Relaxed structures: F-43m LiZnN(110) on P3121 AlAsO4(01-12)

4 cells of LiZnN(110) on 1 of AlAsO4(01-12), with [001] along [2-1-10]; the film is strained by +2.7% and +2.0% in the plane and −1.1% along its normal. The learned potential PET-MAD placed the film on the substrate, for up to three pairs of terminations. DFT then relaxed up to 6 Å on each side of the interface, with the rest of the substrate held and the rest of the film rigid, and the same atoms of each slab alone.

The interface (18 Al, 18 As, 52 Li, 52 N, 72 O and 52 Zn atoms), relaxed in r2SCAN+rVV10:
264
Lattice="4.9585 0 0 0 14.1191 0 0 0 56" pbc="T T F"
O 3.459 9.316 7.011
O 2.095 3.025 7.477
O 4.76 0.698 7.916
O 4.281 5.431 7.905
O 1.508 7.55 7.929
As 3.171 4.163 8.311
As 2.613 8.801 8.284
Al 0.727 2.214 8.395
O 2.534 13.107 8.46
Al 0.78 6.212 8.768
O 0.008 12.183 8.773
As 4.095 13.603 8.868
O 4.285 3.105 9.013
O 1.782 10.094 9.102
O 1.953 4.907 9.175
Al 1.63 11.778 9.194
O 3.569 8.296 9.634
O 1.459 1.613 9.864
O 0.967 6.855 10.419
O 3.972 13.967 10.524
Al 3.614 8.933 11.246
O 1.796 12.07 11.163
O 4.242 5.036 11.332
As 1.125 1.987 11.462
O 4.547 10.475 11.57
O 1.927 3.401 11.84
As 0.222 6.349 11.808
Al 2.819 13.523 11.76
O 4.486 2.2 11.901
O 2.071 9.417 11.96
Al 3.6 3.691 12.198
As 1.114 10.758 12.188
O 1.722 0.654 12.28
O 4.238 7.649 12.264
O 1.236 5.972 13.102
O 3.72 13.052 13.175
O 1.241 11.162 13.82
O 3.716 4.123 13.894
O 1.759 2.447 14.731
O 4.201 9.442 14.716
Al 1.12 6.404 14.798
As 3.593 13.457 14.807
O 4.437 0.767 15.102
O 2.001 7.886 15.124
As 2.731 3.742 15.202
Al 0.239 10.801 15.202
O 4.437 6.716 15.301
O 2.001 13.716 15.279
Al 1.12 1.079 15.606
As 3.593 8.146 15.597
O 1.759 5.036 15.673
O 4.201 12.161 15.688
O 3.716 3.36 16.51
O 1.241 10.44 16.584
O 3.72 8.55 17.229
O 1.236 1.511 17.302
O 1.722 6.83 18.124
O 4.238 13.954 18.14
Al 3.6 3.792 18.206
As 1.114 10.845 18.215
O 4.48 5.274 18.533
O 1.958 12.274 18.511
As 0.252 1.13 18.61
Al 2.718 8.189 18.61
O 1.958 4.104 18.71
O 4.48 11.104 18.688
As 1.114 5.533 19.005
Al 3.6 12.586 19.014
O 4.238 2.424 19.081
O 1.722 9.549 19.097
O 1.236 0.748 19.918
O 3.72 7.828 19.992
O 1.241 5.938 20.637
O 3.716 13.018 20.711
O 1.627 11.374 21.502
Al 1.21 1.231 21.611
As 3.552 8.257 21.605
O 4.367 4.275 21.864
O 4.373 9.686 21.911
O 2.118 2.7 21.982
O 1.947 8.509 21.998
As 2.668 12.613 21.954
O 4.529 1.532 22.101
Al 0.354 5.731 22.136
Al 1.065 9.975 22.408
As 3.692 2.908 22.54
O 4.175 7.007 22.514
O 1.804 13.952 22.461
O 3.571 12.098 23.253
O 1.475 5.802 23.504
O 1.252 10.227 24.126
O 3.704 3.079 24.206
Al 3.525 12.554 24.922
O 1.667 1.173 25.06
As 1.31 5.632 25.164
O 4.526 13.916 25.172
Al 2.501 2.628 25.405
O 1.389 3.991 25.486
O 4.488 8.559 25.509
As 0.467 9.957 25.587
O 4.681 5.819 25.712
O 4.28 11.197 25.75
O 2.029 12.741 25.863
As 0.974 0.014 26.089
O 2.263 6.663 26.102
Al 3.962 7.212 26.545
Li 4.497 3.974 26.734
O 1.635 9.865 26.8
O 3.112 2.622 26.979
Li 3.017 11.344 27.193
N 0.647 0.297 27.76
Li 4.284 1.872 28.057
Zn 1.721 2.689 28.319
N 4.496 7.477 28.297
Li 3.122 9.267 28.392
Zn 0.528 12.547 28.54
N 0.135 3.828 28.554
Zn 0.58 9.256 28.56
N 4.427 10.921 28.59
Zn 0.648 5.704 28.672
Li 0.92 0.541 29.728
Zn 3.654 3.874 29.953
Zn 3.303 7.281 29.957
N 1.976 9.216 30.072
Zn 3.158 11.081 30.077
N 1.953 12.763 30.138
N 2.283 2.112 30.157
N 2.055 5.729 30.152
Li 0.89 7.508 30.211
Li 0.698 10.928 30.242
Li 1.153 3.919 30.271
Zn 3.115 0.292 30.362
Li 3.245 9.167 31.699
N 4.551 0.39 31.77
Zn 0.877 2.1 31.793
Li 3.388 2.228 31.806
N 4.603 3.902 31.826
Li 3.256 5.647 31.775
Zn 0.787 5.699 31.836
N 4.521 7.44 31.779
Zn 0.763 12.778 31.801
Zn 0.764 9.207 31.858
N 4.498 10.984 31.853
Li 3.256 12.63 31.885
Li 0.814 0.375 33.504
Zn 3.295 0.376 33.504
N 2.058 2.14 33.504
Li 0.814 3.905 33.504
Zn 3.295 3.905 33.504
N 2.058 5.67 33.504
Li 0.814 7.435 33.504
Zn 3.295 7.435 33.504
N 2.058 9.2 33.504
Li 0.814 10.965 33.504
Zn 3.295 10.965 33.504
N 2.058 12.73 33.504
N 4.537 0.376 35.202
Zn 0.815 2.14 35.203
Li 3.294 2.14 35.203
N 4.537 3.905 35.202
Zn 0.815 5.67 35.203
Li 3.294 5.67 35.203
N 4.537 7.435 35.202
Zn 0.815 9.2 35.203
Li 3.294 9.2 35.203
N 4.537 10.965 35.202
Zn 0.815 12.73 35.203
Li 3.294 12.729 35.203
Li 0.814 0.375 36.901
Zn 3.295 0.376 36.901
N 2.058 2.14 36.901
Li 0.814 3.905 36.901
Zn 3.295 3.905 36.901
N 2.058 5.67 36.901
Li 0.814 7.435 36.901
Zn 3.295 7.435 36.901
N 2.058 9.2 36.901
Li 0.814 10.965 36.901
Zn 3.295 10.965 36.901
N 2.058 12.73 36.901
N 4.537 0.376 38.599
Zn 0.815 2.14 38.6
Li 3.294 2.14 38.6
N 4.537 3.905 38.599
Zn 0.815 5.67 38.6
Li 3.294 5.67 38.6
N 4.537 7.435 38.599
Zn 0.815 9.2 38.6
Li 3.294 9.2 38.6
N 4.537 10.965 38.599
Zn 0.815 12.73 38.6
Li 3.294 12.729 38.6
Li 0.814 0.375 40.298
Zn 3.295 0.376 40.298
N 2.058 2.14 40.298
Li 0.814 3.905 40.298
Zn 3.295 3.905 40.298
N 2.058 5.67 40.298
Li 0.814 7.435 40.298
Zn 3.295 7.435 40.298
N 2.058 9.2 40.298
Li 0.814 10.965 40.298
Zn 3.295 10.965 40.298
N 2.058 12.73 40.298
N 4.537 0.376 41.997
Zn 0.815 2.14 41.997
Li 3.294 2.14 41.997
N 4.537 3.905 41.997
Zn 0.815 5.67 41.997
Li 3.294 5.67 41.997
N 4.537 7.435 41.997
Zn 0.815 9.2 41.997
Li 3.294 9.2 41.997
N 4.537 10.965 41.997
Zn 0.815 12.73 41.997
Li 3.294 12.729 41.997
Li 0.814 0.375 43.696
Zn 3.295 0.376 43.696
N 2.058 2.14 43.695
Li 0.814 3.905 43.696
Zn 3.295 3.905 43.696
N 2.058 5.67 43.695
Li 0.814 7.435 43.696
Zn 3.295 7.435 43.696
N 2.058 9.2 43.695
Li 0.814 10.965 43.696
Zn 3.295 10.965 43.696
N 2.058 12.73 43.695
N 4.54 0.377 45.367
Zn 0.797 2.143 45.365
Li 3.285 2.138 45.396
N 4.54 3.907 45.367
Zn 0.797 5.672 45.365
Li 3.285 5.668 45.396
N 4.54 7.436 45.367
Zn 0.797 9.202 45.365
Li 3.285 9.198 45.396
N 4.54 10.966 45.367
Zn 0.797 12.732 45.365
Li 3.285 12.728 45.396
Li 0.876 0.379 47.008
Li 0.876 3.908 47.008
Li 0.876 7.438 47.008
Li 0.876 10.968 47.008
Zn 3.318 0.374 47.123
N 2.066 2.142 47.126
Zn 3.318 3.904 47.123
N 2.066 5.672 47.126
Zn 3.318 7.434 47.123
N 2.066 9.201 47.126
Zn 3.318 10.964 47.123
N 2.066 12.731 47.126
Zn 0.559 2.144 48.552
Zn 0.559 5.674 48.552
Zn 0.559 9.204 48.552
Zn 0.559 12.734 48.552
N 4.574 0.376 48.687
N 4.574 3.906 48.687
N 4.574 7.436 48.687
N 4.574 10.966 48.687
Li 3.263 2.137 49.012
Li 3.263 5.667 49.012
Li 3.263 9.196 49.012
Li 3.263 12.726 49.012

The strained slab of F-43m LiZnN(110) alone (52 Li, 52 N and 52 Zn atoms), relaxed in r2SCAN+rVV10:
156
Lattice="4.9585 0 0 0 14.1191 0 0 0 34.56" pbc="T T F"
Li 3.26 2.155 6.841
Li 3.26 5.68 6.841
Li 3.26 9.211 6.842
Li 3.261 12.742 6.839
N 4.577 0.383 7.188
N 4.577 3.913 7.188
N 4.577 7.443 7.188
N 4.577 10.973 7.188
Zn 0.552 2.147 7.343
Zn 0.552 5.678 7.342
Zn 0.552 9.208 7.342
Zn 0.552 12.737 7.343
Zn 3.316 0.385 8.75
N 2.067 2.149 8.758
Zn 3.317 3.914 8.752
N 2.067 5.679 8.758
Zn 3.316 7.444 8.751
N 2.067 9.209 8.758
Zn 3.316 10.975 8.751
N 2.067 12.738 8.758
Li 0.883 0.383 8.87
Li 0.885 3.913 8.869
Li 0.884 7.443 8.869
Li 0.884 10.973 8.869
N 4.545 0.384 10.515
Zn 0.795 2.149 10.521
Li 3.281 2.148 10.471
N 4.545 3.914 10.516
Zn 0.796 5.679 10.521
Li 3.282 5.679 10.471
N 4.545 7.443 10.515
Zn 0.795 9.208 10.521
Li 3.282 9.209 10.471
N 4.545 10.973 10.515
Zn 0.795 12.738 10.521
Li 3.282 12.739 10.471
Li 0.82 0.384 12.186
Zn 3.3 0.384 12.186
N 2.064 2.149 12.186
Li 0.82 3.913 12.186
Zn 3.3 3.914 12.186
N 2.064 5.679 12.186
Li 0.82 7.443 12.186
Zn 3.3 7.443 12.186
N 2.064 9.208 12.186
Li 0.82 10.973 12.186
Zn 3.3 10.973 12.186
N 2.064 12.738 12.186
N 4.543 0.384 13.885
Zn 0.821 2.149 13.885
Li 3.299 2.148 13.885
N 4.543 3.914 13.885
Zn 0.821 5.679 13.885
Li 3.299 5.678 13.885
N 4.543 7.443 13.885
Zn 0.821 9.208 13.885
Li 3.299 9.208 13.885
N 4.543 10.973 13.885
Zn 0.821 12.738 13.885
Li 3.299 12.738 13.885
Li 0.82 0.384 15.584
Zn 3.3 0.384 15.583
N 2.064 2.149 15.583
Li 0.82 3.913 15.584
Zn 3.3 3.914 15.583
N 2.064 5.679 15.583
Li 0.82 7.443 15.584
Zn 3.3 7.443 15.583
N 2.064 9.208 15.583
Li 0.82 10.973 15.584
Zn 3.3 10.973 15.583
N 2.064 12.738 15.583
N 4.543 0.384 17.282
Zn 0.821 2.149 17.282
Li 3.299 2.148 17.282
N 4.543 3.914 17.282
Zn 0.821 5.679 17.282
Li 3.299 5.678 17.282
N 4.543 7.443 17.282
Zn 0.821 9.208 17.282
Li 3.299 9.208 17.282
N 4.543 10.973 17.282
Zn 0.821 12.738 17.282
Li 3.299 12.738 17.282
Li 0.82 0.384 18.981
Zn 3.3 0.384 18.981
N 2.064 2.149 18.98
Li 0.82 3.913 18.981
Zn 3.3 3.914 18.981
N 2.064 5.679 18.98
Li 0.82 7.443 18.981
Zn 3.3 7.443 18.981
N 2.064 9.208 18.98
Li 0.82 10.973 18.981
Zn 3.3 10.973 18.981
N 2.064 12.738 18.98
N 4.543 0.384 20.679
Zn 0.821 2.149 20.679
Li 3.299 2.148 20.679
N 4.543 3.914 20.679
Zn 0.821 5.679 20.679
Li 3.299 5.678 20.679
N 4.543 7.443 20.679
Zn 0.821 9.208 20.679
Li 3.299 9.208 20.679
N 4.543 10.973 20.679
Zn 0.821 12.738 20.679
Li 3.299 12.738 20.679
Li 0.82 0.384 22.378
Zn 3.3 0.384 22.378
N 2.064 2.149 22.378
Li 0.82 3.913 22.378
Zn 3.3 3.914 22.378
N 2.064 5.679 22.378
Li 0.82 7.443 22.378
Zn 3.3 7.443 22.378
N 2.064 9.208 22.378
Li 0.82 10.973 22.378
Zn 3.3 10.973 22.378
N 2.064 12.738 22.378
N 4.545 0.385 24.05
Zn 0.802 2.151 24.047
N 4.545 3.915 24.05
Zn 0.802 5.681 24.047
N 4.545 7.445 24.05
Zn 0.802 9.21 24.047
N 4.545 10.975 24.05
Zn 0.802 12.74 24.047
Li 3.29 2.147 24.078
Li 3.29 5.676 24.078
Li 3.29 9.206 24.078
Li 3.29 12.736 24.078
Li 0.881 0.387 25.691
Li 0.881 3.917 25.691
Li 0.881 7.446 25.691
Li 0.881 10.976 25.691
Zn 3.324 0.383 25.805
N 2.071 2.15 25.809
Zn 3.324 3.912 25.805
N 2.071 5.68 25.809
Zn 3.324 7.442 25.805
N 2.071 9.21 25.809
Zn 3.324 10.972 25.805
N 2.071 12.74 25.809
Zn 0.564 2.153 27.234
Zn 0.564 5.683 27.234
Zn 0.564 9.212 27.234
Zn 0.564 12.742 27.234
N 4.579 0.385 27.369
N 4.579 3.914 27.369
N 4.579 7.444 27.369
N 4.579 10.974 27.369
Li 3.268 2.145 27.694
Li 3.268 5.675 27.694
Li 3.268 9.205 27.694
Li 3.268 12.735 27.694
